Relaxed structures: Ba3Ga2Ge2

Films of Ba3Ga2Ge2 with (010) faces were cut to different thicknesses. Each has the bulk's composition, and bare surfaces. Indices refer to the conventional cell of the ordered crystal (Immm). The in-plane lattice was held at the bulk's, and all atoms relaxed.

The (010) surface of Ba3Ga2Ge2 (Immm), 5.0 Å film, relaxed in r2SCAN:
14
Lattice="19.8172 0 0 0 4.3348 0 0 0 15.4895" pbc="T T F"
Ba 9.909 2.167 5.26
Ba 5.369 0 5.993
Ba 14.449 0 5.993
Ge 7.281 2.167 7.355
Ge 12.536 2.167 7.355
Ga 8.595 0 7.516
Ga 11.223 0 7.516
Ga 1.314 2.167 7.973
Ga 18.503 2.167 7.973
Ge 2.628 0 8.135
Ge 17.189 0 8.135
Ba 4.54 2.167 9.497
Ba 15.277 2.167 9.497
Ba 0 0 10.23

The (010) surface of Ba3Ga2Ge2 (Immm), 5.0 Å film, relaxed in PBEsol:
14
Lattice="19.6739 0 0 0 4.282 0 0 0 15.4895" pbc="T T F"
Ba 9.837 2.141 5.384
Ba 5.327 0 6.014
Ba 14.347 0 6.014
Ge 7.189 2.141 7.397
Ge 12.485 2.141 7.397
Ga 8.509 0 7.501
Ga 11.165 0 7.501
Ga 1.328 2.141 7.989
Ga 18.346 2.141 7.989
Ge 2.648 0 8.092
Ge 17.026 0 8.092
Ba 4.51 2.141 9.476
Ba 15.164 2.141 9.476
Ba 0 0 10.105

The (010) surface of Ba3Ga2Ge2 (Immm), 7.5 Å film, relaxed in r2SCAN:
21
Lattice="19.8172 0 0 0 4.3348 0 0 0 17.979" pbc="T T F"
Ga 1.295 2.167 6.274
Ga 18.523 2.167 6.274
Ba 6.008 4.334 6.451
Ba 13.81 4.334 6.451
Ba 9.909 2.167 6.724
Ge 2.526 4.334 6.673
Ge 17.291 4.334 6.673
Ba 3.596 2.167 8.99
Ge 7.084 2.167 8.99
Ge 12.733 2.167 8.99
Ba 16.221 2.167 8.99
Ba 0 4.334 8.99
Ga 8.546 4.334 8.99
Ga 11.272 4.334 8.99
Ba 9.909 2.167 11.255
Ge 2.526 4.334 11.306
Ge 17.291 4.334 11.306
Ba 6.008 4.334 11.528
Ba 13.81 4.334 11.528
Ga 1.295 2.167 11.705
Ga 18.523 2.167 11.705

The (010) surface of Ba3Ga2Ge2 (Immm), 7.5 Å film, relaxed in PBEsol:
21
Lattice="19.6739 0 0 0 4.282 0 0 0 17.979" pbc="T T F"
Ga 1.288 2.141 6.343
Ga 18.386 2.141 6.343
Ba 5.985 4.282 6.531
Ba 13.689 4.282 6.531
Ba 9.837 2.141 6.733
Ge 2.534 4.282 6.728
Ge 17.14 4.282 6.728
Ba 3.598 2.141 8.99
Ge 7.059 2.141 8.99
Ge 12.615 2.141 8.99
Ba 16.076 2.141 8.99
Ba 0 4.282 8.99
Ga 8.515 4.282 8.99
Ga 11.159 4.282 8.99
Ba 9.837 2.141 11.246
Ge 2.534 4.282 11.251
Ge 17.14 4.282 11.251
Ba 5.985 4.282 11.449
Ba 13.689 4.282 11.449
Ga 1.288 2.141 11.636
Ga 18.386 2.141 11.636

The (010) surface of Ba3Ga2Ge2 (Immm), 10.0 Å film, relaxed in r2SCAN:
28
Lattice="19.8172 0 0 0 4.3348 0 0 0 20.4686" pbc="T T F"
Ba 9.909 2.167 6.003
Ba 5.758 4.334 6.261
Ba 14.06 4.334 6.261
Ga 1.269 2.167 6.865
Ga 18.549 2.167 6.865
Ge 2.51 4.334 7.219
Ge 17.307 4.334 7.219
Ge 7.223 2.167 8.328
Ge 12.595 2.167 8.328
Ga 8.643 4.334 8.29
Ga 11.174 4.334 8.29
Ba 3.575 2.167 9.424
Ba 16.243 2.167 9.424
Ba 0 4.334 9.642
Ba 9.909 2.167 10.826
Ba 6.334 4.334 11.045
Ba 13.483 4.334 11.045
Ge 2.686 4.334 12.14
Ge 17.131 4.334 12.14
Ga 1.265 2.167 12.179
Ga 18.552 2.167 12.179
Ge 7.399 2.167 13.249
Ge 12.419 2.167 13.249
Ga 8.64 4.334 13.604
Ga 11.177 4.334 13.604
Ba 4.151 2.167 14.208
Ba 15.666 2.167 14.208
Ba 0 4.334 14.465

The (010) surface of Ba3Ga2Ge2 (Immm), 10.0 Å film, relaxed in PBEsol:
28
Lattice="19.6739 0 0 0 4.282 0 0 0 20.4686" pbc="T T F"
Ba 9.837 2.14 6.169
Ba 5.765 4.281 6.345
Ba 13.909 4.281 6.345
Ga 1.287 2.14 6.977
Ga 18.387 2.14 6.977
Ge 2.566 4.281 7.239
Ge 17.108 4.281 7.239
Ge 7.165 2.14 8.382
Ge 12.509 2.14 8.382
Ga 8.583 4.281 8.45
Ga 11.091 4.281 8.45
Ba 3.603 2.14 9.443
Ba 16.071 2.14 9.443
Ba 0 4.281 9.526
Ba 9.837 2.14 10.943
Ba 6.234 4.281 11.026
Ba 13.44 4.281 11.026
Ga 1.254 2.14 12.019
Ga 18.42 2.14 12.019
Ge 2.672 4.281 12.087
Ge 17.002 4.281 12.087
Ge 7.271 2.14 13.23
Ge 12.403 2.14 13.23
Ga 8.55 4.281 13.492
Ga 11.124 4.281 13.492
Ba 4.072 2.14 14.123
Ba 15.602 2.14 14.123
Ba 0 4.281 14.299

The (010) surface of Ba3Ga2Ge2 (Immm), 12.4 Å film, relaxed in r2SCAN:
35
Lattice="19.8172 0 0 0 4.3348 0 0 0 22.9581" pbc="T T F"
Ga 1.325 2.167 6.345
Ga 18.492 2.167 6.345
Ba 6.034 4.334 6.37
Ba 13.783 4.334 6.37
Ba 9.909 2.167 6.531
Ge 2.592 4.334 6.665
Ge 17.226 4.334 6.665
Ge 7.222 2.167 8.779
Ge 12.595 2.167 8.779
Ga 8.653 4.334 8.89
Ga 11.164 4.334 8.89
Ba 3.633 2.167 8.997
Ba 16.184 2.167 8.997
Ba 0 4.334 8.963
Ga 1.232 2.167 11.479
Ba 9.909 2.167 11.479
Ga 18.585 2.167 11.479
Ge 2.648 4.334 11.479
Ba 6.321 4.334 11.479
Ba 13.496 4.334 11.479
Ge 17.17 4.334 11.479
Ba 3.633 2.167 13.961
Ba 16.184 2.167 13.961
Ba 0 4.334 13.995
Ga 8.653 4.334 14.068
Ga 11.164 4.334 14.068
Ge 7.222 2.167 14.18
Ge 12.595 2.167 14.18
Ge 2.592 4.334 16.294
Ge 17.226 4.334 16.294
Ba 9.909 2.167 16.427
Ga 1.325 2.167 16.613
Ga 18.492 2.167 16.613
Ba 6.034 4.334 16.588
Ba 13.783 4.334 16.588

The (010) surface of Ba3Ga2Ge2 (Immm), 12.4 Å film, relaxed in PBEsol:
35
Lattice="19.6739 0 0 0 4.282 0 0 0 22.9581" pbc="T T F"
Ga 1.323 2.14 6.492
Ga 18.351 2.14 6.492
Ba 6.009 4.281 6.498
Ba 13.665 4.281 6.498
Ba 9.837 2.14 6.63
Ge 2.608 4.281 6.777
Ge 17.066 4.281 6.777
Ge 7.163 2.14 8.831
Ge 12.511 2.14 8.831
Ga 8.588 4.281 8.943
Ga 11.086 4.281 8.943
Ba 0 4.281 8.995
Ba 3.643 2.14 9.068
Ba 16.031 2.14 9.068
Ga 1.23 2.14 11.479
Ba 9.837 2.14 11.479
Ga 18.444 2.14 11.479
Ge 2.634 4.281 11.479
Ba 6.265 4.281 11.479
Ba 13.409 4.281 11.479
Ge 17.04 4.281 11.479
Ba 3.643 2.14 13.891
Ba 16.031 2.14 13.891
Ba 0 4.281 13.963
Ga 8.588 4.281 14.015
Ga 11.086 4.281 14.015
Ge 7.163 2.14 14.127
Ge 12.511 2.14 14.127
Ge 2.608 4.281 16.181
Ge 17.066 4.281 16.181
Ba 9.837 2.14 16.328
Ga 1.323 2.14 16.466
Ga 18.351 2.14 16.466
Ba 6.009 4.281 16.46
Ba 13.665 4.281 16.46
